Relaxed crystal structures

Li2Fe5Si5O16 (P1), relaxed in r2SCAN+U:
{"group": "P1", "cell": {"a": 5.054, "b": 7.02, "c": 10.013, "alpha": 89.48, "beta": 90.48, "gamma": 89.43}, "sites": [["Li", "1a", 0, 0, 0], ["Li", "1a", 0.4814, 0.4712, 0.7957], ["Fe", "1a", 0.356, 0.471, 0.331], ["Fe", "1a", 0.3753, 0.9711, 0.3058], ["Fe", "1a", 0.4847, 0.9765, 0.8194], ["Fe", "1a", 0.8865, 0.4911, 0.5166], ["Fe", "1a", 0.8892, -0.0075, 0.5045], ["Si", "1a", 0.3774, 0.7346, 0.575], ["Si", "1a", 0.4245, 0.7042, 0.0687], ["Si", "1a", 0.8464, 0.2416, 0.2471], ["Si", "1a", 0.932, 0.4642, 0.9928], ["Si", "1a", 1.0029, 0.2174, 0.7603], ["O", "1a", 0.0594, 0.7399, 0.5355], ["O", "1a", 0.2341, 0.5359, 0.0077], ["O", "1a", 0.3153, 0.2313, 0.7888], ["O", "1a", 0.3541, 0.9085, 0.0081], ["O", "1a", 0.3938, 0.7119, 0.2294], ["O", "1a", 0.4402, 0.7279, 0.7324], ["O", "1a", 0.4913, 0.5358, 0.5122], ["O", "1a", 0.5015, 0.9197, 0.4984], ["O", "1a", 0.5307, 0.2282, 0.2762], ["O", "1a", 0.7273, 0.6329, 0.0323], ["O", "1a", 0.8667, 0.4073, 0.8383], ["O", "1a", 0.8781, 0.0285, 0.8233], ["O", "1a", 0.9212, 0.2383, 0.6023], ["O", "1a", 0.8986, 0.2693, 0.0838], ["O", "1a", 0.9651, 0.4265, 0.3199], ["O", "1a", 0.9819, 0.0451, 0.2999]]}

Li8Fe4O11 (P1), relaxed in r2SCAN+U:
{"group": "P1", "cell": {"a": 5.025, "b": 5.068, "c": 8.807, "alpha": 74, "beta": 83.59, "gamma": 79.1}, "sites": [["Li", "1a", 0, 0, 0], ["Li", "1a", -0.0016, 0.546, 0.3997], ["Li", "1a", 0.0202, 0.2705, 0.7124], ["Li", "1a", 0.2592, 0.0151, 0.4783], ["Li", "1a", 0.4795, 0.4395, 0.5397], ["Li", "1a", 0.5016, 0.1058, 0.8756], ["Li", "1a", 0.5608, 0.7611, 0.2045], ["Li", "1a", 0.7622, 0.5365, 0.9595], ["Fe", "1a", 0.2564, 0.6896, 0.7878], ["Fe", "1a", 0.2669, 0.4096, 0.116], ["Fe", "1a", 0.7248, 0.1902, 0.2998], ["Fe", "1a", 0.7605, 0.8436, 0.6254], ["O", "1a", 0.1206, 0.6369, 0.5892], ["O", "1a", 0.1527, 0.3517, 0.9189], ["O", "1a", 0.3634, 0.753, 0.0107], ["O", "1a", 0.3688, 0.393, 0.331], ["O", "1a", 0.3806, 0.0222, 0.6798], ["O", "1a", 0.603, 0.5033, 0.7495], ["O", "1a", 0.6319, 0.1467, 0.1091], ["O", "1a", 0.6516, 0.8381, 0.4064], ["O", "1a", 0.8578, 0.2028, 0.4844], ["O", "1a", 0.8892, 0.4893, 0.1878], ["O", "1a", 0.9062, 0.8935, 0.8208]]}

Li8Fe4O11 (P1), relaxed in PBE0:
{"group": "P1", "cell": {"a": 5.012, "b": 5.069, "c": 8.795, "alpha": 73.94, "beta": 83.46, "gamma": 78.92}, "sites": [["Li", "1a", 0, 0, 0], ["Li", "1a", -0.0064, 0.5375, 0.4021], ["Li", "1a", 0.0187, 0.2644, 0.7137], ["Li", "1a", 0.2558, 0.0095, 0.4809], ["Li", "1a", 0.475, 0.436, 0.5404], ["Li", "1a", 0.4979, 0.1002, 0.8781], ["Li", "1a", 0.5614, 0.7564, 0.2066], ["Li", "1a", 0.7609, 0.5335, 0.9624], ["Fe", "1a", 0.2536, 0.6839, 0.789], ["Fe", "1a", 0.2652, 0.4095, 0.1183], ["Fe", "1a", 0.7195, 0.184, 0.3028], ["Fe", "1a", 0.7582, 0.8374, 0.6275], ["O", "1a", 0.1164, 0.6307, 0.5917], ["O", "1a", 0.1521, 0.3516, 0.9205], ["O", "1a", 0.3607, 0.7497, 0.0151], ["O", "1a", 0.3652, 0.3873, 0.334], ["O", "1a", 0.3766, 0.0117, 0.6836], ["O", "1a", 0.5965, 0.5008, 0.7518], ["O", "1a", 0.6299, 0.1421, 0.1138], ["O", "1a", 0.6494, 0.8349, 0.4082], ["O", "1a", 0.8523, 0.1951, 0.4857], ["O", "1a", 0.8873, 0.4769, 0.192], ["O", "1a", 0.9066, 0.8871, 0.8222]]}

Li5Fe3O8 (Cmc21), relaxed in r2SCAN+U:
{"group": "Cmc2_1", "cell": {"a": 5.82, "b": 9.902, "c": 9.702}, "sites": [["Li", "4a", 0, 0.1569, 0], ["Li", "4a", 0, 0.1674, 0.2524], ["Li", "4a", 0, 0.337, 0.4798], ["Li", "8b", 0.2465, 0.0875, 0.4855], ["Fe", "4a", 0, 0.3321, 0.7462], ["Fe", "8b", 0.2498, 0.0831, 0.7466], ["O", "4a", 0, 0.0071, 0.8555], ["O", "4a", 0, 0.1737, 0.6218], ["O", "4a", 0, 0.3393, 0.1411], ["O", "4a", 0, 0.4934, 0.8678], ["O", "8b", 0.2428, 0.2354, 0.859], ["O", "8b", 0.2459, 0.4317, 0.6375]]}

LiFe8O12 (P1), relaxed in r2SCAN+U:
{"group": "P1", "cell": {"a": 5.923, "b": 5.925, "c": 13.288, "alpha": 77.19, "beta": 77.06, "gamma": 89.87}, "sites": [["Li", "1a", -0.0057, -0.0038, 0.0018], ["Li", "1a", 0.4964, 0.5006, 0.4988], ["Fe", "1a", 0.0072, 0.5011, 0.4985], ["Fe", "1a", 0.1243, 0.3721, 0.7505], ["Fe", "1a", 0.1678, 0.1572, 0.1634], ["Fe", "1a", 0.2047, 0.9581, 0.582], ["Fe", "1a", 0.3253, 0.8361, 0.8389], ["Fe", "1a", 0.3424, 0.332, 0.3367], ["Fe", "1a", 0.345, 0.83, 0.3357], ["Fe", "1a", 0.4535, 0.6991, 0.0823], ["Fe", "1a", 0.5372, 0.2949, 0.9185], ["Fe", "1a", 0.6604, 0.1683, 0.6623], ["Fe", "1a", 0.6597, 0.6687, 0.6639], ["Fe", "1a", 0.6726, 0.161, 0.1623], ["Fe", "1a", 0.7981, 0.0391, 0.4196], ["Fe", "1a", 0.8292, 0.8377, 0.8375], ["Fe", "1a", 0.8793, 0.6286, 0.2478], ["Fe", "1a", 0.9905, 0.4904, 1.0027], ["O", "1a", 0.0794, 0.5948, 0.8372], ["O", "1a", 0.081, 0.066, 0.8317], ["O", "1a", 0.0946, 0.5798, 0.3365], ["O", "1a", 0.1032, 0.0859, 0.3265], ["O", "1a", 0.237, 0.2541, 0.006], ["O", "1a", 0.2464, 0.271, 0.4891], ["O", "1a", 0.246, 0.7391, 0.4885], ["O", "1a", 0.2431, 0.7405, 0.993], ["O", "1a", 0.4125, 0.3947, 0.1722], ["O", "1a", 0.403, 0.9147, 0.1706], ["O", "1a", 0.4274, 0.9121, 0.6766], ["O", "1a", 0.4311, 0.4147, 0.6705], ["O", "1a", 0.5723, 0.5842, 0.3276], ["O", "1a", 0.5737, 0.081, 0.3353], ["O", "1a", 0.5805, 0.0731, 0.8315], ["O", "1a", 0.5827, 0.6002, 0.829], ["O", "1a", 0.7565, 0.2525, 0.5074], ["O", "1a", 0.7562, 0.7389, 0.5076], ["O", "1a", 0.7598, 0.2588, 0.9975], ["O", "1a", 0.7567, 0.7402, 0.9946], ["O", "1a", 0.8846, 0.9104, 0.6785], ["O", "1a", 0.9037, 0.4177, 0.6635], ["O", "1a", 0.9208, 0.9319, 0.1669], ["O", "1a", 0.9326, 0.412, 0.161]]}

Li3FeSiO5 (Pna21), relaxed in r2SCAN+U:
{"group": "Pna2_1", "cell": {"a": 5.401, "b": 15.581, "c": 4.884}, "sites": [["Li", "4a", 0.1628, 0.0919, 0], ["Li", "4a", 0.1646, 0.5061, 0.0041], ["Li", "4a", 0.1814, 0.6956, 0.002], ["Fe", "4a", 0.1636, 0.3023, 0.0008], ["Si", "4a", 0.1672, 0.9031, 0.005], ["O", "4a", 0.1166, 0.1018, 0.6046], ["O", "4a", 0.1668, 0.703, 0.5966], ["O", "4a", 0.1797, 0.8975, 0.6646], ["O", "4a", 0.1834, 0.4862, 0.6074], ["O", "4a", 0.1839, 0.3139, 0.6102]]}

LiFeSiO4 (Pc), relaxed in r2SCAN+U:
{"group": "Pc", "cell": {"a": 4.966, "b": 5.541, "c": 7.764, "beta": 128.98}, "sites": [["Li", "2a", 0, 0.1655, 0], ["Fe", "2a", 0.2467, 0.336, 0.7478], ["Si", "2a", 0.7453, 0.3321, 0.251], ["O", "2a", 0.036, 0.1756, 0.473], ["O", "2a", 0.4001, 0.3614, 0.2317], ["O", "2a", 0.6331, 0.2065, 0.0235], ["O", "2a", 0.8987, 0.3979, 0.772]]}

Li2Fe2Si3O10 (P1), relaxed in r2SCAN+U:
{"group": "P1", "cell": {"a": 5.304, "b": 5.45, "c": 16.76, "alpha": 93.04, "beta": 91.06, "gamma": 119.37}, "sites": [["Li", "1a", 0, 0, 0], ["Li", "1a", 0.1057, 0.0659, 0.2912], ["Li", "1a", 0.23, 0.9183, 0.7957], ["Li", "1a", 0.8088, 0.9992, 0.5005], ["Fe", "1a", 0.4761, 0.3182, 0.4664], ["Fe", "1a", 0.6445, 0.3066, 0.9711], ["Fe", "1a", 0.6458, 0.6825, 0.1313], ["Fe", "1a", 0.8462, 0.6799, 0.6382], ["Si", "1a", 0.1375, 0.6599, 0.4483], ["Si", "1a", 0.1918, 0.3293, 0.6439], ["Si", "1a", 0.3221, 0.6485, 0.9469], ["Si", "1a", 0.5193, 0.4986, 0.7999], ["Si", "1a", 0.7892, 0.4846, 0.2959], ["Si", "1a", 0.9562, 0.3319, 0.1444], ["O", "1a", 0.0263, 0.3585, 0.9611], ["O", "1a", 0.0795, 0.6862, 0.3538], ["O", "1a", 0.1422, 0.3666, 0.4596], ["O", "1a", 0.1464, 0.5997, 0.645], ["O", "1a", 0.2661, 0.275, 0.7346], ["O", "1a", 0.2684, 0.603, 0.139], ["O", "1a", 0.3142, 0.932, 0.9761], ["O", "1a", 0.3843, 0.6752, 0.8496], ["O", "1a", 0.4297, 0.9486, 0.4778], ["O", "1a", 0.4781, 0.3937, 0.5935], ["O", "1a", 0.5109, 0.3102, 0.3481], ["O", "1a", 0.5535, 0.2928, 0.8585], ["O", "1a", 0.5982, 0.6426, 0.9905], ["O", "1a", 0.7119, 0.3766, 0.0957], ["O", "1a", 0.7712, 0.708, 0.2408], ["O", "1a", 0.8018, 0.7027, 0.7533], ["O", "1a", 0.8547, 0.6423, 0.4912], ["O", "1a", 0.8701, 0.279, 0.2393], ["O", "1a", 0.9179, 0.0381, 0.6093], ["O", "1a", 0.942, 0.0453, 0.1088]]}

Li5Fe4Si6O20 (P1), relaxed in r2SCAN+U:
{"group": "P1", "cell": {"a": 5.349, "b": 5.342, "c": 16.765, "alpha": 90.02, "beta": 94.53, "gamma": 118.97}, "sites": [["Li", "1a", 0, 0, 0], ["Li", "1a", 0.0139, 0.5081, 0.6016], ["Li", "1a", 0.1377, 0.1131, 0.3288], ["Li", "1a", 0.8956, 0.2347, 0.8067], ["Li", "1a", 0.9857, 0.3334, 0.1074], ["Fe", "1a", 0.2955, 0.6695, 0.9662], ["Fe", "1a", 0.3301, 0.4817, 0.4686], ["Fe", "1a", 0.6729, 0.6668, 0.1328], ["Fe", "1a", 0.702, 0.8433, 0.6362], ["Si", "1a", 0.3405, 0.9961, 0.157], ["Si", "1a", 0.3635, 0.1821, 0.6517], ["Si", "1a", 0.4999, 0.5259, 0.8039], ["Si", "1a", 0.5096, 0.8046, 0.3038], ["Si", "1a", 0.6482, 0.3471, 0.9597], ["Si", "1a", 0.674, 0.1316, 0.4556], ["O", "1a", 0.0525, 0.0068, 0.123], ["O", "1a", 0.0751, 0.8884, 0.6218], ["O", "1a", 0.261, 0.5437, 0.8501], ["O", "1a", 0.3026, 0.5379, 0.3538], ["O", "1a", 0.328, 0.2397, 0.7438], ["O", "1a", 0.3275, 0.9441, 0.2545], ["O", "1a", 0.3354, 0.7171, 0.1143], ["O", "1a", 0.3486, 0.0586, 0.9646], ["O", "1a", 0.3822, 0.4593, 0.6041], ["O", "1a", 0.3928, 0.1713, 0.4459], ["O", "1a", 0.6116, 0.8548, 0.5096], ["O", "1a", 0.6289, 0.289, 0.1413], ["O", "1a", 0.6505, 0.6182, 0.0079], ["O", "1a", 0.6661, 0.1834, 0.6441], ["O", "1a", 0.69, 0.8008, 0.7519], ["O", "1a", 0.7038, 0.4443, 0.8657], ["O", "1a", 0.6977, 0.7479, 0.2445], ["O", "1a", 0.7458, 0.0565, 0.3679], ["O", "1a", 0.9232, 0.3119, 0.9916], ["O", "1a", 0.9606, 0.4092, 0.4922]]}
